Relaxed structures: P-3m1 MgCl2(0001) on R3m InSe(0001)

4 cells of MgCl2(0001) on 3 of InSe(0001), with [2-1-10] along [10-10]; the film is strained by −3.6% and −3.6% in the plane and +3.7% along its normal. The learned potential PET-MAD placed the film on the substrate, for up to three pairs of terminations. DFT then relaxed up to 6 Å on each side of the interface, with the rest of the substrate held and the rest of the film rigid, and the same atoms of each slab alone.

The interface (32 Cl, 18 In, 16 Mg and 18 Se atoms), relaxed in r2SCAN+rVV10:
84
Lattice="0 6.9663 0 -6.033 -3.4832 0 0 0 60.48" pbc="T T F"
Se -6.028 -3.477 7.058
Se -4.017 0.006 7.058
Se -2.006 3.489 7.058
In -6.028 -1.155 8.332
In -2.006 -1.155 8.332
In -4.017 2.328 8.332
In -2.011 -1.161 11.127
In -4.022 2.322 11.127
In 0 2.322 11.127
Se -4.022 0 12.397
Se 0 0 12.397
Se -2.011 3.483 12.397
Se -2.011 -1.161 15.502
Se -4.022 2.322 15.502
Se 0 2.322 15.502
In -4.022 -2.322 16.771
In -2.011 1.161 16.771
In 0 4.644 16.771
In -4.022 -2.322 19.559
In -2.011 1.161 19.559
In 0 4.644 19.559
Se -2.011 -1.161 20.83
Se -4.022 2.322 20.83
Se 0 2.322 20.83
Se -4.022 -2.322 23.934
Se -2.011 1.161 23.934
Se 0 4.644 23.934
In -4.021 -0.001 25.198
In -0.001 0.001 25.198
In -2.011 3.483 25.2
In -4.02 -0.009 27.981
In -0.005 0.003 27.981
In -2.015 3.477 27.986
Se -6.028 1.161 29.236
Se -2.018 1.157 29.254
Se -4.027 4.636 29.254
Cl -3.762 -1.009 32.673
Cl -0.738 0.712 32.673
Cl -3.767 2.458 32.66
Cl -0.762 4.195 32.687
Mg -4.774 0.721 34.089
Mg -1.757 2.454 34.09
Mg -4.766 4.203 34.085
Mg -1.754 5.944 34.096
Cl -5.775 -1.025 35.507
Cl -2.761 0.72 35.51
Cl -5.773 2.461 35.509
Cl -2.763 4.199 35.509
Cl -3.768 -1.026 38.611
Cl -0.752 0.716 38.611
Cl -3.768 2.457 38.611
Cl -0.752 4.199 38.611
Mg -4.774 0.716 40.028
Mg -1.757 2.457 40.028
Mg -4.774 4.199 40.028
Mg -1.757 5.94 40.028
Cl -5.779 -1.026 41.446
Cl -2.763 0.716 41.446
Cl -5.779 2.457 41.446
Cl -2.763 4.199 41.446
Cl -3.768 -1.026 44.675
Cl -0.752 0.716 44.675
Cl -3.768 2.457 44.675
Cl -0.752 4.199 44.675
Mg -4.774 0.716 46.092
Mg -1.757 2.457 46.092
Mg -4.774 4.199 46.092
Mg -1.757 5.94 46.092
Cl -5.779 -1.026 47.509
Cl -2.763 0.716 47.509
Cl -5.779 2.457 47.509
Cl -2.763 4.199 47.509
Cl -3.773 -1.029 50.607
Cl -0.757 0.712 50.607
Cl -3.773 2.454 50.607
Cl -0.757 4.195 50.607
Mg -4.781 0.712 52.02
Mg -1.765 2.453 52.02
Mg -4.781 4.195 52.02
Mg -1.765 5.936 52.02
Cl -5.786 -1.032 53.443
Cl -2.77 0.709 53.443
Cl -5.786 2.451 53.443
Cl -2.77 4.193 53.443

The strained slab of P-3m1 MgCl2(0001) alone (32 Cl and 16 Mg atoms), relaxed in r2SCAN+rVV10:
48
Lattice="0 6.9663 0 -6.033 -3.4832 0 0 0 34.56" pbc="T T F"
Cl -3.763 -1.026 6.893
Cl -0.745 0.715 6.893
Cl -3.763 2.457 6.893
Cl -0.745 4.198 6.893
Mg -4.769 0.718 8.32
Mg -1.752 2.459 8.317
Mg -4.768 4.201 8.317
Mg -1.752 5.942 8.317
Cl -5.773 -1.025 9.732
Cl -2.756 0.716 9.732
Cl -5.775 2.458 9.732
Cl -2.757 4.198 9.732
Cl -3.767 -1.027 12.835
Cl -0.75 0.715 12.835
Cl -3.767 2.456 12.835
Cl -0.75 4.198 12.835
Mg -4.772 0.715 14.252
Mg -1.756 2.456 14.252
Mg -4.772 4.198 14.252
Mg -1.756 5.939 14.252
Cl -5.778 -1.027 15.67
Cl -2.761 0.715 15.67
Cl -5.778 2.456 15.67
Cl -2.761 4.198 15.67
Cl -3.767 -1.027 18.899
Cl -0.75 0.715 18.899
Cl -3.767 2.456 18.899
Cl -0.75 4.198 18.899
Mg -4.772 0.715 20.316
Mg -1.756 2.456 20.316
Mg -4.772 4.198 20.316
Mg -1.756 5.939 20.316
Cl -5.778 -1.027 21.733
Cl -2.761 0.715 21.733
Cl -5.778 2.456 21.733
Cl -2.761 4.198 21.733
Cl -3.772 -1.03 24.831
Cl -0.756 0.711 24.831
Cl -3.772 2.453 24.831
Cl -0.756 4.194 24.831
Mg -4.78 0.711 26.244
Mg -1.764 2.452 26.244
Mg -4.78 4.194 26.244
Mg -1.764 5.935 26.244
Cl -5.785 -1.033 27.667
Cl -2.769 0.708 27.667
Cl -5.785 2.45 27.667
Cl -2.769 4.192 27.667
